Relaxed surfaces of MgPt5Ag3 (P31m)

Miller indices refer to the conventional cell with roughly a = 4.8 Å, c = 7.0 Å. A slab's termination, or an adsorbate's site, needn't be the most stable one. Unless it was free, the lattice is the bulk crystal's, which may come from another functional.

A (0001) slab (6 Ag, 2 Mg and 10 Pt atoms), relaxed in r2SCAN with the first 9 atoms held:
18
Lattice="4.8515 0 0 -2.4257 4.2015 0 0 0 26.0719" pbc="T T F"
Mg 0 0 5.81
Pt 2.426 1.401 6.026
Pt 0 2.801 6.026
Pt 1.584 0 8.244
Pt -0.792 1.371 8.244
Pt 1.634 2.83 8.244
Ag 3.236 0 10.619
Ag 0.808 1.399 10.619
Ag -1.618 2.802 10.619
Pt 2.426 1.401 12.95
Pt 0 2.801 12.95
Mg 0 0 13.049
Pt 1.628 0 15.241
Pt -0.814 1.41 15.241
Pt 1.612 2.791 15.241
Ag 3.24 0 17.612
Ag 0.806 1.396 17.612
Ag -1.62 2.806 17.612

A (0001) slab with H2O added as an adsorbate (18 Ag, 2 H, 6 Mg, 1 O and 30 Pt atoms), relaxed in r2SCAN with the first 27 atoms held:
57
Lattice="0 8.403 0 -7.2772 4.2015 0 0 0 26.0719" pbc="T T F"
Ag -1.62 2.805 5.957
Ag -4.038 4.202 5.957
Ag -6.471 5.598 5.957
Ag -1.62 5.598 5.957
Ag -4.045 7.007 5.957
Ag -6.464 8.403 5.957
Ag -1.612 8.403 5.957
Ag -4.045 9.799 5.957
Ag -6.471 11.208 5.957
Pt -0.814 1.41 8.329
Pt -3.24 2.792 8.329
Pt -5.65 4.202 8.329
Pt -0.798 4.202 8.329
Pt -3.24 5.611 8.329
Pt -5.665 6.994 8.329
Pt -0.814 6.994 8.329
Pt -3.224 8.403 8.329
Pt -5.665 9.813 8.329
Mg 0 0 10.524
Mg -2.426 4.202 10.524
Mg -4.851 8.403 10.524
Pt -2.426 1.401 10.619
Pt -4.851 2.801 10.619
Pt 0 2.801 10.619
Pt -4.851 5.602 10.619
Pt 0 5.602 10.619
Pt -2.426 7.003 10.619
Ag -4.044 7.003 12.948
Ag -6.468 8.403 12.949
Ag -4.044 9.803 12.948
Ag -1.615 2.798 12.953
Ag -4.045 4.202 12.952
Ag -6.469 5.6 12.956
Ag -1.615 5.605 12.953
Ag -1.615 8.403 12.956
Ag -6.469 11.206 12.956
Pt -0.79 1.368 15.34
Pt -3.219 2.826 15.314
Pt -5.696 4.202 15.34
Pt -0.839 4.202 15.315
Pt -3.219 5.577 15.314
Pt -5.647 7.027 15.32
Pt -0.79 7.035 15.34
Pt -3.262 8.403 15.317
Pt -5.647 9.779 15.32
Pt -0.001 2.802 17.547
Pt -4.843 5.61 17.544
Pt -0.001 5.601 17.547
Pt -2.433 7.002 17.547
Pt -2.433 9.804 17.547
Pt -4.843 11.196 17.544
Mg -2.424 4.202 17.744
Mg -4.855 8.403 17.75
Mg -7.226 4.202 17.97
O -0.462 8.403 20.014
H -1.052 0.767 20.085
H -1.052 7.636 20.085

A (0001) slab with NH3 added as an adsorbate (18 Ag, 3 H, 6 Mg, 1 N and 30 Pt atoms), relaxed in r2SCAN with the first 27 atoms held:
58
Lattice="0 8.403 0 -7.2772 4.2015 0 0 0 26.0719" pbc="T T F"
Ag -1.62 2.805 5.957
Ag -4.038 4.202 5.957
Ag -6.471 5.598 5.957
Ag -1.62 5.598 5.957
Ag -4.045 7.007 5.957
Ag -6.464 8.403 5.957
Ag -1.612 8.403 5.957
Ag -4.045 9.799 5.957
Ag -6.471 11.208 5.957
Pt -0.814 1.41 8.329
Pt -3.24 2.792 8.329
Pt -5.65 4.202 8.329
Pt -0.798 4.202 8.329
Pt -3.24 5.611 8.329
Pt -5.665 6.994 8.329
Pt -0.814 6.994 8.329
Pt -3.224 8.403 8.329
Pt -5.665 9.813 8.329
Mg 0 0 10.524
Mg -2.426 4.202 10.524
Mg -4.851 8.403 10.524
Pt -2.426 1.401 10.619
Pt -4.851 2.801 10.619
Pt 0 2.801 10.619
Pt -4.851 5.602 10.619
Pt 0 5.602 10.619
Pt -2.426 7.003 10.619
Ag -6.467 5.601 12.947
Ag -1.615 8.403 12.947
Ag -6.467 11.204 12.947
Ag -1.616 2.802 12.955
Ag -4.039 4.201 12.955
Ag -1.616 5.6 12.955
Ag -4.04 7 12.952
Ag -6.47 8.403 12.952
Ag -4.04 9.806 12.952
Pt -0.793 1.377 15.315
Pt -3.214 2.833 15.338
Pt -5.685 4.201 15.314
Pt -0.844 4.201 15.338
Pt -3.214 5.569 15.339
Pt -5.643 7.028 15.31
Pt -0.793 7.026 15.315
Pt -3.262 8.403 15.31
Pt -5.643 9.777 15.31
Pt -4.857 5.603 17.542
Pt -7.271 6.996 17.542
Pt -2.421 7.009 17.542
Pt -7.27 9.809 17.542
Pt -2.421 9.796 17.542
Pt -4.857 11.203 17.542
Mg -7.275 4.201 17.732
Mg -4.85 8.403 17.723
Mg -2.423 4.2 17.978
N -2.434 4.204 20.137
H -2.884 3.367 20.496
H -1.489 4.239 20.504
H -2.941 5.011 20.486

A (0001) slab with NH3 added as an adsorbate (18 Ag, 3 H, 6 Mg, 1 N and 30 Pt atoms), relaxed in r2SCAN with the first 27 atoms held:
58
Lattice="0 8.403 0 -7.2772 4.2015 0 0 0 26.0719" pbc="T T F"
Ag -1.62 2.805 5.957
Ag -4.038 4.202 5.957
Ag -6.471 5.598 5.957
Ag -1.62 5.598 5.957
Ag -4.045 7.007 5.957
Ag -6.464 8.403 5.957
Ag -1.612 8.403 5.957
Ag -4.045 9.799 5.957
Ag -6.471 11.208 5.957
Pt -0.814 1.41 8.329
Pt -3.24 2.792 8.329
Pt -5.65 4.202 8.329
Pt -0.798 4.202 8.329
Pt -3.24 5.611 8.329
Pt -5.665 6.994 8.329
Pt -0.814 6.994 8.329
Pt -3.224 8.403 8.329
Pt -5.665 9.813 8.329
Mg 0 0 10.524
Mg -2.426 4.202 10.524
Mg -4.851 8.403 10.524
Pt -2.426 1.401 10.619
Pt -4.851 2.801 10.619
Pt 0 2.801 10.619
Pt -4.851 5.602 10.619
Pt 0 5.602 10.619
Pt -2.426 7.003 10.619
Ag -4.041 4.2 12.945
Ag -1.616 5.597 12.949
Ag -4.047 7.004 12.949
Ag -1.614 8.406 12.949
Ag -4.045 9.802 12.945
Ag -6.468 11.207 12.945
Ag -1.615 2.799 12.961
Ag -6.468 5.605 12.961
Ag -6.471 8.403 12.961
Pt -3.226 2.819 15.322
Pt -5.679 4.2 15.322
Pt -3.215 5.585 15.302
Pt -0.803 7.027 15.302
Pt -3.258 8.395 15.302
Pt -5.649 9.788 15.322
Pt -0.789 1.399 15.356
Pt -0.82 4.185 15.356
Pt -5.668 7.02 15.356
Pt -4.851 2.801 17.587
Mg -2.44 4.212 17.644
Pt -4.815 5.579 17.557
Pt -2.426 7.003 17.562
Mg -4.835 8.41 17.644
Mg -0.002 8.386 17.644
Pt -7.276 9.847 17.557
Pt -2.464 9.783 17.557
Pt 0 2.801 17.7
N 0 2.801 19.82
H -0.821 2.309 20.157
H -0.016 3.759 20.157
H -6.44 6.537 20.157

A (2-1-11) slab (12 Ag, 4 Mg and 20 Pt atoms), relaxed in r2SCAN with the first 18 atoms held:
36
Lattice="8.403 0 0 4.2015 7.4115 0 0 0 21.3211" pbc="T T F"
Pt 2.8 1.606 9.492
Pt 5.603 1.606 9.492
Pt 8.403 1.606 9.494
Ag 4.202 4.114 9.507
Ag 7.004 4.115 9.505
Ag 9.802 4.115 9.505
Pt 5.602 6.585 9.506
Pt 11.204 6.585 9.506
Mg 8.403 6.674 9.537
Pt 1.402 0.812 11.784
Pt 4.202 0.812 11.786
Pt 7.001 0.812 11.784
Ag 2.802 3.321 11.797
Ag 5.601 3.321 11.797
Ag 8.403 3.32 11.8
Pt 7.003 5.791 11.798
Pt 9.804 5.791 11.798
Mg 4.202 5.88 11.829
Ag 8.403 4.817 7.027
Ag 2.793 4.821 7.104
Ag 5.61 4.821 7.104
Mg 8.403 0.014 7.202
Pt 1.413 2.326 7.288
Pt 4.202 2.256 7.256
Pt 6.99 2.326 7.288
Pt 7.022 7.303 7.267
Pt 9.784 7.303 7.267
Pt 8.403 0.034 14.007
Pt 2.801 0.069 13.997
Pt 5.602 0.069 13.997
Pt 5.568 5.081 14.047
Pt 11.239 5.081 14.047
Ag 6.987 2.547 14.199
Ag 9.819 2.547 14.199
Mg 8.403 5.179 14.161
Ag 4.202 2.568 14.257

A (2-1-11) slab (12 Ag, 4 Mg and 20 Pt atoms), relaxed in r2SCAN with the first 18 atoms held:
36
Lattice="8.403 0 0 4.2015 7.4115 0 0 0 21.3211" pbc="T T F"
Ag 8.403 4.817 5.777
Ag 2.793 4.821 5.854
Ag 5.61 4.821 5.854
Mg 8.403 0.014 5.952
Pt 1.413 2.326 6.038
Pt 4.202 2.256 6.006
Pt 6.99 2.326 6.038
Pt 7.022 7.303 6.017
Pt 9.784 7.303 6.017
Pt 2.8 1.606 8.242
Pt 5.603 1.606 8.242
Pt 8.403 1.606 8.244
Ag 4.202 4.114 8.257
Ag 7.004 4.115 8.255
Ag 9.802 4.115 8.255
Pt 5.602 6.585 8.256
Pt 11.204 6.585 8.256
Mg 8.403 6.674 8.287
Pt 1.392 0.847 10.47
Pt 7.011 0.847 10.47
Pt 4.202 0.858 10.486
Pt 6.993 5.763 10.518
Pt 9.813 5.763 10.518
Ag 2.807 3.311 10.622
Ag 5.596 3.311 10.622
Ag 8.403 3.319 10.637
Mg 4.202 5.874 10.555
Pt 2.799 0.105 12.682
Pt 5.604 0.105 12.682
Pt 8.403 0.068 12.706
Pt 5.569 5.123 12.802
Pt 11.237 5.123 12.802
Mg 8.403 5.222 12.903
Ag 6.986 2.563 13
Ag 9.82 2.563 13
Ag 4.202 2.593 13.051

A (2-1-11) slab with H2O added as an adsorbate (12 Ag, 2 H, 4 Mg, 1 O and 20 Pt atoms), relaxed in r2SCAN with the first 18 atoms held:
39
Lattice="8.403 0 0 4.2015 7.4115 0 0 0 21.3211" pbc="T T F"
Ag 8.403 4.817 5.777
Ag 2.793 4.821 5.854
Ag 5.61 4.821 5.854
Mg 8.403 0.014 5.952
Pt 1.413 2.326 6.038
Pt 4.202 2.256 6.006
Pt 6.99 2.326 6.038
Pt 7.022 7.303 6.017
Pt 9.784 7.303 6.017
Pt 2.8 1.606 8.242
Pt 5.603 1.606 8.242
Pt 8.403 1.606 8.244
Ag 4.202 4.114 8.257
Ag 7.004 4.115 8.255
Ag 9.802 4.115 8.255
Pt 5.602 6.585 8.256
Pt 11.204 6.585 8.256
Mg 8.403 6.674 8.287
Pt 1.39 0.842 10.476
Pt 4.202 0.849 10.494
Pt 7.013 0.842 10.476
Pt 7.007 5.762 10.534
Pt 9.799 5.762 10.534
Ag 2.807 3.308 10.616
Ag 5.596 3.308 10.616
Ag 8.403 3.321 10.646
Mg 4.202 5.88 10.556
Pt 2.789 0.096 12.694
Pt 5.614 0.096 12.694
Pt 8.403 0.068 12.73
Pt 5.569 5.112 12.806
Pt 11.237 5.112 12.806
Ag 6.977 2.542 12.993
Ag 9.829 2.542 12.993
Ag 4.202 2.587 13.048
Mg 8.403 5.216 13.034
O 8.403 5.321 15.147
H 7.632 5.865 15.365
H 9.174 5.865 15.365

A (2-1-11) slab with H2O added as an adsorbate (12 Ag, 2 H, 4 Mg, 1 O and 20 Pt atoms), relaxed in r2SCAN with the first 18 atoms held:
39
Lattice="8.403 0 0 4.2015 7.4115 0 0 0 21.3211" pbc="T T F"
Ag 4.202 2.568 5.814
Ag 6.987 2.547 5.872
Ag 9.819 2.547 5.872
Mg 8.403 5.179 5.91
Pt 5.568 5.081 6.024
Pt 11.239 5.081 6.024
Pt 8.403 0.034 6.064
Pt 2.801 0.069 6.074
Pt 5.602 0.069 6.074
Mg 4.202 5.88 8.242
Pt 1.402 0.812 8.287
Pt 4.202 0.812 8.285
Pt 7.001 0.812 8.287
Ag 2.802 3.321 8.274
Ag 5.601 3.321 8.274
Ag 8.403 3.32 8.272
Pt 7.003 5.791 8.273
Pt 9.804 5.791 8.273
Pt 2.797 1.612 10.495
Pt 5.606 1.613 10.496
Pt 8.402 1.591 10.532
Mg 8.404 6.674 10.542
Ag 4.201 4.134 10.624
Ag 7.014 4.162 10.594
Ag 9.792 4.163 10.594
Pt 5.601 6.587 10.623
Pt 11.205 6.587 10.622
Pt 1.43 2.345 12.726
Pt 6.972 2.344 12.729
Pt 4.202 2.275 12.774
Pt 7.039 7.334 12.8
Pt 9.767 7.332 12.8
Mg 8.394 0.042 12.974
Ag 2.78 4.828 13.002
Ag 5.623 4.828 12.999
Ag 8.402 4.833 13.083
O 0.114 0.093 15.079
H 1.005 0.423 15.268
H 7.909 0.784 15.377

A (2-1-11) slab with NH3 added as an adsorbate (12 Ag, 3 H, 4 Mg, 1 N and 20 Pt atoms), relaxed in r2SCAN with the first 18 atoms held:
40
Lattice="8.403 0 0 4.2015 7.4115 0 0 0 21.3211" pbc="T T F"
Ag 8.403 4.817 5.777
Ag 2.793 4.821 5.854
Ag 5.61 4.821 5.854
Mg 8.403 0.014 5.952
Pt 1.413 2.326 6.038
Pt 4.202 2.256 6.006
Pt 6.99 2.326 6.038
Pt 7.022 7.303 6.017
Pt 9.784 7.303 6.017
Pt 2.8 1.606 8.242
Pt 5.603 1.606 8.242
Pt 8.403 1.606 8.244
Ag 4.202 4.114 8.257
Ag 7.004 4.115 8.255
Ag 9.802 4.115 8.255
Pt 5.602 6.585 8.256
Pt 11.204 6.585 8.256
Mg 8.403 6.674 8.287
Pt 1.389 0.841 10.476
Pt 4.201 0.846 10.495
Pt 7.013 0.841 10.476
Pt 7.009 5.762 10.537
Pt 9.797 5.762 10.536
Ag 2.807 3.307 10.611
Ag 5.596 3.307 10.61
Ag 8.403 3.325 10.644
Mg 4.201 5.879 10.554
Pt 2.79 0.092 12.696
Pt 5.611 0.09 12.696
Pt 8.402 0.061 12.731
Pt 5.566 5.106 12.8
Pt 11.238 5.106 12.8
Ag 6.974 2.532 12.974
Ag 9.83 2.533 12.976
Ag 4.201 2.584 13.046
Mg 8.401 5.232 13.088
N 8.411 5.093 15.255
H 9.3 5.451 15.59
H 7.677 5.706 15.597
H 8.266 4.177 15.667

A (2-1-11) slab with NH3 added as an adsorbate (12 Ag, 3 H, 4 Mg, 1 N and 20 Pt atoms), relaxed in r2SCAN with the first 18 atoms held:
40
Lattice="8.403 0 0 4.2015 7.4115 0 0 0 21.3211" pbc="T T F"
Ag 4.202 2.568 5.814
Ag 6.987 2.547 5.872
Ag 9.819 2.547 5.872
Mg 8.403 5.179 5.91
Pt 5.568 5.081 6.024
Pt 11.239 5.081 6.024
Pt 8.403 0.034 6.064
Pt 2.801 0.069 6.074
Pt 5.602 0.069 6.074
Mg 4.202 5.88 8.242
Pt 1.402 0.812 8.287
Pt 4.202 0.812 8.285
Pt 7.001 0.812 8.287
Ag 2.802 3.321 8.274
Ag 5.601 3.321 8.274
Ag 8.403 3.32 8.272
Pt 7.003 5.791 8.273
Pt 9.804 5.791 8.273
Pt 2.797 1.61 10.495
Pt 5.606 1.61 10.495
Pt 8.403 1.589 10.534
Mg 8.403 6.674 10.54
Ag 4.202 4.131 10.618
Ag 7.015 4.162 10.591
Ag 9.791 4.162 10.591
Pt 5.597 6.587 10.627
Pt 11.209 6.587 10.627
Pt 1.43 2.343 12.725
Pt 6.973 2.343 12.725
Pt 4.202 2.278 12.775
Pt 7.042 7.332 12.795
Pt 9.764 7.332 12.795
Mg 8.403 0.056 13.026
Ag 2.78 4.825 12.989
Ag 5.623 4.825 12.989
Ag 8.403 4.831 13.081
N 4.202 7.375 15.199
H 0.822 0.457 15.533
H 7.581 0.457 15.533
H 4.202 6.452 15.621
